Relaxed structures: Y2C3N6

Superlattices of Y2C3N6 and Sc2C3N6 were built with (100) interfaces. Each has n planes of Y and then n of Sc, and n was varied. Each stands free: its atoms and lattice relaxed, so the two kinds of layer share one in-plane lattice. The two pure crystals are given unstrained, in the same structure.

YScC3N6 (Cm), 1 + 1 superlattice, relaxed in r2SCAN (VASP):
{"group": "Cm", "cell": {"a": 13.932, "b": 3.66, "c": 5.146, "beta": 95.62}, "sites": [["C", "2a", 0.0058, 0, 0.0023], ["C", "2a", 0.169, 0.5, 0.0935], ["C", "2a", 0.3254, 0, 0.9043], ["N", "2a", 0.0179, 0, 0.2407], ["N", "2a", 0.156, 0.5, 0.8575], ["N", "2a", 0.1856, 0.5, 0.3362], ["N", "2a", 0.303, 0, 0.6653], ["N", "2a", 0.3448, 0, 0.1378], ["N", "2a", 0.4932, 0.5, 0.7628], ["Sc", "2a", 0.1334, 0, 0.5675], ["Y", "2a", 0.366, 0.5, 0.4323]]}

YScC3N6 (Cm), 1 + 1 superlattice, relaxed in PBEsol (VASP):
{"group": "Cm", "cell": {"a": 13.751, "b": 3.63, "c": 5.137, "beta": 95.14}, "sites": [["C", "2a", 0.006, 0, 0.0014], ["C", "2a", 0.1689, 0.5, 0.0953], ["C", "2a", 0.3253, 0, 0.9035], ["N", "2a", 0.019, 0, 0.2407], ["N", "2a", 0.1555, 0.5, 0.8583], ["N", "2a", 0.1859, 0.5, 0.3392], ["N", "2a", 0.3024, 0, 0.6636], ["N", "2a", 0.3452, 0, 0.1379], ["N", "2a", 0.4923, 0.5, 0.7608], ["Sc", "2a", 0.1334, 0, 0.5674], ["Y", "2a", 0.366, 0.5, 0.432]]}

YScC3N6 (P21/m), 2 + 2 superlattice, relaxed in PBEsol (VASP):
{"group": "P2_1/m", "cell": {"a": 5.138, "b": 3.632, "c": 13.75, "beta": 95.11}, "sites": [["C", "2e", 0.0026, 0.25, 0.262], ["C", "2e", 0.0941, 0.25, 0.9186], ["C", "2e", 0.0962, 0.75, 0.425], ["N", "2e", 0.1399, 0.25, 0.5898], ["N", "2e", 0.1411, 0.75, 0.1002], ["N", "2e", 0.2377, 0.75, 0.7515], ["N", "2e", 0.242, 0.25, 0.2753], ["N", "2e", 0.3339, 0.25, 0.9403], ["N", "2e", 0.3403, 0.75, 0.4434], ["Sc", "2e", 0.4321, 0.75, 0.6098], ["Y", "2e", 0.4333, 0.25, 0.1228]]}
